Relaxed structures from a DFT study of Ni(tmeda)Cl adsorbed on Ni/Si-terminated NiSi(111)

They can include metastable forms and reference structures, such as a clean host or a free molecule. Learned potentials proposed many of the starting structures, and made any amorphous part.

A slab (C6ClH16N2Ni57Si64), relaxed in rev-vdW-DF2 with the first 68 atoms held:
146
Lattice="12.7812 0 0 -2.3901 12.0786 0 0 0 25" pbc="T T F"
Si 12.391 1.375 6
Si 5.402 4.395 6
Si 11.195 7.415 6
Si 4.207 10.434 6
Ni 7.761 0.351 6.214
Ni 0.773 3.371 6.214
Ni 6.566 6.391 6.214
Ni -0.422 9.41 6.214
Si 2.795 2.331 6.349
Si 8.588 5.351 6.349
Si 1.6 8.37 6.349
Si 7.393 11.39 6.349
Si 8.068 2.721 6.425
Si 1.08 5.741 6.425
Si 6.873 8.76 6.425
Si -0.115 11.78 6.425
Ni 10.09 1.681 6.56
Ni 3.102 4.701 6.56
Ni 8.895 7.721 6.56
Ni 1.907 10.74 6.56
Si 5.46 0.657 6.774
Si 11.253 3.677 6.774
Si 4.265 6.697 6.774
Si 10.058 9.716 6.774
Ni 4.741 2.824 7.511
Ni 10.534 5.844 7.511
Ni 3.546 8.863 7.511
Ni 9.339 11.883 7.511
Ni 1.213 1.257 7.78
Ni 7.007 4.277 7.78
Ni 0.018 7.296 7.78
Ni 5.811 10.316 7.78
Si 7.483 0.404 8.517
Si 0.494 3.424 8.517
Si 6.288 6.443 8.517
Si -0.701 9.463 8.517
Ni 8.646 2.4 8.731
Ni 1.658 5.42 8.731
Ni 7.451 8.439 8.731
Ni 0.463 11.459 8.731
Si 10.668 1.36 8.866
Si 3.16 1.75 8.942
Si 3.68 4.379 8.866
Si 8.953 4.77 8.942
Si 9.473 7.399 8.866
Si 1.965 7.789 8.942
Si 2.485 10.419 8.866
Si 7.758 10.809 8.942
Ni 5.182 0.71 9.077
Ni 10.975 3.73 9.077
Ni 3.987 6.749 9.077
Ni 9.78 9.769 9.077
Si 6.345 2.706 9.291
Si -0.643 5.725 9.291
Si 5.15 8.745 9.291
Si -1.838 11.765 9.291
Ni -0.167 1.853 10.028
Ni 5.627 4.873 10.028
Ni -1.362 7.892 10.028
Ni 4.432 10.912 10.028
Ni 9.087 0.286 10.296
Ni 2.099 3.305 10.296
Ni 7.892 6.325 10.296
Ni 0.903 9.345 10.296
Si 8.368 2.453 11.033
Si 1.38 5.472 11.033
Si 7.173 8.492 11.033
Si 0.185 11.512 11.033
Ni 3.733 1.452 11.25
Ni 2.523 7.457 11.227
Ni 9.515 4.463 11.294
Ni 8.322 10.5 11.276
Si 5.74 0.366 11.415
Si 11.04 0.771 11.437
Si 11.539 3.401 11.398
Si 4.543 6.402 11.418
Si 10.334 9.419 11.421
Si 4.035 3.821 11.469
Ni -0.945 5.758 11.534
Si 9.821 6.822 11.481
Si 2.829 9.829 11.49
Ni 6.048 2.748 11.579
Ni 4.848 8.773 11.571
Ni -2.12 11.8 11.602
Si 1.459 1.709 11.737
Si 7.24 4.736 11.807
Si 0.233 7.771 11.803
Si 6.031 10.762 11.766
Ni 6.496 6.917 12.538
Ni -0.502 9.951 12.539
Ni 7.669 0.877 12.56
Ni 0.677 3.934 12.669
Ni 9.921 2.279 12.777
Ni 1.752 11.397 12.845
Ni 2.945 5.368 12.878
Ni 8.731 8.352 12.864
Si 3.415 1.361 13.638
Si 2.212 7.448 13.615
Ni 11.478 0.384 13.684
Ni 4.5 3.475 13.701
Ni 10.334 6.471 13.701
Ni 3.321 9.531 13.725
Si 7.947 10.385 13.678
Si 11.933 2.679 13.833
Si 9.244 4.313 13.795
Si -0.376 5.595 13.794
Ni 1.078 1.518 13.914
Si 6.431 2.34 13.938
Si 5.248 8.379 13.935
Ni 5.63 10.664 13.948
Ni 6.846 4.604 14.001
Si 4.926 5.854 14.015
Ni -0.127 7.79 14.018
Si 10.665 8.873 14.025
Si -1.769 11.341 13.979
Si 3.694 11.899 14.018
Si 9.268 0.567 14.203
Si 2.302 3.519 14.235
Si 8.104 6.505 14.218
Si 1.113 9.66 14.269
Ni 10.281 2.765 15.223
H -0.378 4.851 16.035
H 0.544 2.337 16.24
H 1.571 5.839 16.232
Cl 8.757 1.178 16.281
N 2.093 3.767 16.312
H 3.313 5.49 16.362
H 4.156 3.274 16.46
H 3.037 1.889 16.638
H 10.154 5.417 16.596
C 2.315 5.187 16.707
C 3.2 2.946 16.891
C 0.801 3.212 16.867
C -0.362 4.198 16.924
N 11.077 3.551 17.008
H 9.09 4.203 17.365
C 10.105 4.622 17.353
H 11.671 1.669 17.808
H -0.249 4.857 17.809
H 2.264 5.279 17.805
H 1.028 2.849 17.883
H 3.207 3.076 17.985
C 11.082 2.548 18.099
H 10.057 2.221 18.295
H 10.342 5.047 18.348
H 11.501 2.993 19.022

A slab (C6ClH16N2Ni57Si64), relaxed in rev-vdW-DF2 with the first 68 atoms held:
146
Lattice="12.7812 0 0 -2.3901 12.0786 0 0 0 25" pbc="T T F"
Si 12.391 1.375 6
Si 5.402 4.395 6
Si 11.195 7.415 6
Si 4.207 10.434 6
Ni 7.761 0.351 6.214
Ni 0.773 3.371 6.214
Ni 6.566 6.391 6.214
Ni -0.422 9.41 6.214
Si 2.795 2.331 6.349
Si 8.588 5.351 6.349
Si 1.6 8.37 6.349
Si 7.393 11.39 6.349
Si 8.068 2.721 6.425
Si 1.08 5.741 6.425
Si 6.873 8.76 6.425
Si -0.115 11.78 6.425
Ni 10.09 1.681 6.56
Ni 3.102 4.701 6.56
Ni 8.895 7.721 6.56
Ni 1.907 10.74 6.56
Si 5.46 0.657 6.774
Si 11.253 3.677 6.774
Si 4.265 6.697 6.774
Si 10.058 9.716 6.774
Ni 4.741 2.824 7.511
Ni 10.534 5.844 7.511
Ni 3.546 8.863 7.511
Ni 9.339 11.883 7.511
Ni 1.213 1.257 7.78
Ni 7.007 4.277 7.78
Ni 0.018 7.296 7.78
Ni 5.811 10.316 7.78
Si 7.483 0.404 8.517
Si 0.494 3.424 8.517
Si 6.288 6.443 8.517
Si -0.701 9.463 8.517
Ni 8.646 2.4 8.731
Ni 1.658 5.42 8.731
Ni 7.451 8.439 8.731
Ni 0.463 11.459 8.731
Si 10.668 1.36 8.866
Si 3.16 1.75 8.942
Si 3.68 4.379 8.866
Si 8.953 4.77 8.942
Si 9.473 7.399 8.866
Si 1.965 7.789 8.942
Si 2.485 10.419 8.866
Si 7.758 10.809 8.942
Ni 5.182 0.71 9.077
Ni 10.975 3.73 9.077
Ni 3.987 6.749 9.077
Ni 9.78 9.769 9.077
Si 6.345 2.706 9.291
Si -0.643 5.725 9.291
Si 5.15 8.745 9.291
Si -1.838 11.765 9.291
Ni -0.167 1.853 10.028
Ni 5.627 4.873 10.028
Ni -1.362 7.892 10.028
Ni 4.432 10.912 10.028
Ni 9.087 0.286 10.296
Ni 2.099 3.305 10.296
Ni 7.892 6.325 10.296
Ni 0.903 9.345 10.296
Si 8.368 2.453 11.033
Si 1.38 5.472 11.033
Si 7.173 8.492 11.033
Si 0.185 11.512 11.033
Ni 3.724 1.427 11.221
Ni 2.545 7.454 11.22
Ni 8.329 10.471 11.227
Ni 9.517 4.472 11.334
Si 5.728 0.357 11.41
Si 11.533 3.392 11.429
Si 4.57 6.398 11.439
Si 10.336 9.415 11.413
Si 11.038 0.753 11.451
Si 4.023 3.796 11.491
Si 9.836 6.817 11.474
Si 2.826 9.83 11.49
Ni 6.047 2.746 11.573
Ni -0.922 5.761 11.573
Ni 4.853 8.777 11.563
Ni -2.123 11.791 11.572
Si 1.441 1.728 11.791
Si 7.206 4.745 11.771
Si 0.258 7.77 11.756
Si 6.042 10.771 11.785
Ni 7.666 0.872 12.518
Ni -0.497 9.958 12.525
Ni 0.674 3.932 12.613
Ni 6.507 6.933 12.622
Ni 9.903 2.256 12.792
Ni 2.945 5.353 12.86
Ni 8.751 8.336 12.887
Ni 1.748 11.403 12.858
Si 3.4 1.371 13.621
Si 2.217 7.429 13.614
Si 7.996 10.375 13.629
Ni 11.495 0.413 13.685
Ni 4.507 3.48 13.725
Si 9.183 4.333 13.715
Ni 10.359 6.461 13.701
Ni 3.289 9.546 13.723
Si 6.44 2.346 13.912
Ni -0.129 7.709 13.921
Si 5.172 8.38 13.899
Si -1.72 11.405 13.943
Ni 1.039 1.61 13.981
Si 11.831 2.745 14
Ni 6.842 4.633 13.974
Si -0.393 5.445 14.01
Si 4.89 5.845 14.033
Si 10.714 8.875 13.969
Ni 5.625 10.649 13.974
Si 3.708 11.911 14.022
Si 9.279 0.448 14.18
Si 2.291 3.531 14.264
Si 8.171 6.531 14.293
Si 1.08 9.607 14.262
Ni 10.804 4.333 15.266
H 6.949 8.608 16.049
H 7.995 3.067 16.136
Cl 0.058 5.174 16.305
H 9.269 8.675 16.326
H 9.223 1.818 16.426
N 8.152 6.89 16.386
H 6.037 7.106 16.416
H 10.258 7.206 16.507
H 7.386 4.936 16.598
C 6.93 7.697 16.664
C 8.764 2.727 16.841
C 9.324 7.693 16.814
N 9.814 3.751 17.021
C 8.013 5.615 17.199
H 11.32 2.302 17.359
H 6.905 7.973 17.731
H 8.296 2.477 17.813
C 9.26 4.92 17.758
C 10.852 3.139 17.893
H 10.086 5.625 17.922
H 9.298 7.835 17.909
H 11.623 3.876 18.14
H 7.416 5.905 18.079
H 10.383 2.766 18.825
H 8.963 4.548 18.761

A slab (C6ClH16N2Ni57Si64), relaxed in rev-vdW-DF2 with the first 68 atoms held:
146
Lattice="12.7812 0 0 -2.3901 12.0786 0 0 0 25" pbc="T T F"
Si 12.391 1.375 6
Si 5.402 4.395 6
Si 11.195 7.415 6
Si 4.207 10.434 6
Ni 7.761 0.351 6.214
Ni 0.773 3.371 6.214
Ni 6.566 6.391 6.214
Ni -0.422 9.41 6.214
Si 2.795 2.331 6.349
Si 8.588 5.351 6.349
Si 1.6 8.37 6.349
Si 7.393 11.39 6.349
Si 8.068 2.721 6.425
Si 1.08 5.741 6.425
Si 6.873 8.76 6.425
Si -0.115 11.78 6.425
Ni 10.09 1.681 6.56
Ni 3.102 4.701 6.56
Ni 8.895 7.721 6.56
Ni 1.907 10.74 6.56
Si 5.46 0.657 6.774
Si 11.253 3.677 6.774
Si 4.265 6.697 6.774
Si 10.058 9.716 6.774
Ni 4.741 2.824 7.511
Ni 10.534 5.844 7.511
Ni 3.546 8.863 7.511
Ni 9.339 11.883 7.511
Ni 1.213 1.257 7.78
Ni 7.007 4.277 7.78
Ni 0.018 7.296 7.78
Ni 5.811 10.316 7.78
Si 7.483 0.404 8.517
Si 0.494 3.424 8.517
Si 6.288 6.443 8.517
Si -0.701 9.463 8.517
Ni 8.646 2.4 8.731
Ni 1.658 5.42 8.731
Ni 7.451 8.439 8.731
Ni 0.463 11.459 8.731
Si 10.668 1.36 8.866
Si 3.16 1.75 8.942
Si 3.68 4.379 8.866
Si 8.953 4.77 8.942
Si 9.473 7.399 8.866
Si 1.965 7.789 8.942
Si 2.485 10.419 8.866
Si 7.758 10.809 8.942
Ni 5.182 0.71 9.077
Ni 10.975 3.73 9.077
Ni 3.987 6.749 9.077
Ni 9.78 9.769 9.077
Si 6.345 2.706 9.291
Si -0.643 5.725 9.291
Si 5.15 8.745 9.291
Si -1.838 11.765 9.291
Ni -0.167 1.853 10.028
Ni 5.627 4.873 10.028
Ni -1.362 7.892 10.028
Ni 4.432 10.912 10.028
Ni 9.087 0.286 10.296
Ni 2.099 3.305 10.296
Ni 7.892 6.325 10.296
Ni 0.903 9.345 10.296
Si 8.368 2.453 11.033
Si 1.38 5.472 11.033
Si 7.173 8.492 11.033
Si 0.185 11.512 11.033
Ni 3.731 1.426 11.218
Ni 8.326 10.478 11.228
Ni 9.515 4.475 11.295
Ni 2.54 7.486 11.26
Si 5.758 0.379 11.397
Si 11.521 3.374 11.419
Si 4.56 6.407 11.424
Si 9.831 6.835 11.418
Si 10.353 9.451 11.41
Si 2.85 9.852 11.438
Si 11.026 0.755 11.503
Si 4.027 3.793 11.481
Ni 6.051 2.747 11.573
Ni -0.931 5.755 11.576
Ni 4.86 8.787 11.568
Ni -2.111 11.801 11.618
Si 1.446 1.729 11.786
Si 7.217 4.742 11.778
Si 0.254 7.76 11.774
Si 6.044 10.787 11.797
Ni 7.692 0.889 12.541
Ni 0.696 3.898 12.521
Ni 6.486 6.937 12.614
Ni -0.519 9.974 12.634
Ni 2.938 5.344 12.842
Ni 1.766 11.408 12.787
Ni 9.928 2.302 12.861
Ni 8.71 8.335 12.861
Si 3.389 1.351 13.618
Ni 10.286 6.372 13.615
Si 8.012 10.415 13.625
Ni 11.509 0.441 13.747
Ni 4.498 3.459 13.706
Si 9.116 4.306 13.677
Si 2.227 7.417 13.659
Ni 3.307 9.527 13.669
Si 10.68 8.659 13.833
Si 6.434 2.337 13.937
Si -0.527 5.319 13.936
Si 5.223 8.415 13.894
Ni 1.046 1.658 13.972
Si 11.878 2.827 14.012
Ni 6.801 4.624 13.972
Si 4.864 5.837 14
Ni -0.092 7.578 13.966
Ni 5.641 10.681 13.988
Si 3.703 11.902 13.991
Si -1.68 11.498 14.078
Si 2.289 3.546 14.247
Si 1.139 9.664 14.237
Si 9.277 0.502 14.27
Si 8.118 6.535 14.259
Ni -0.924 9.727 15.33
H 8.968 8.814 15.968
H 10.732 6.89 16.191
H 5.935 6.673 16.349
N 8.04 6.946 16.329
H 6.477 8.384 16.292
Cl 1.009 10.723 16.284
H 9.269 5.239 16.71
C 6.675 7.393 16.722
H 7.513 4.95 16.752
H 0.178 7.219 16.832
C 8.988 8.04 16.755
C 8.306 5.657 17.03
C 10.403 7.55 17.011
N -1.369 8.632 17.129
C -0.127 7.956 17.588
H 8.571 8.484 17.674
H 0.673 8.691 17.714
H 6.616 7.45 17.822
H 10.131 10.198 17.781
H 10.425 6.967 17.953
H 8.3 5.82 18.12
C -1.776 9.637 18.136
H -0.951 10.343 18.282
H -0.314 7.441 18.549
H 10.768 9.149 19.103
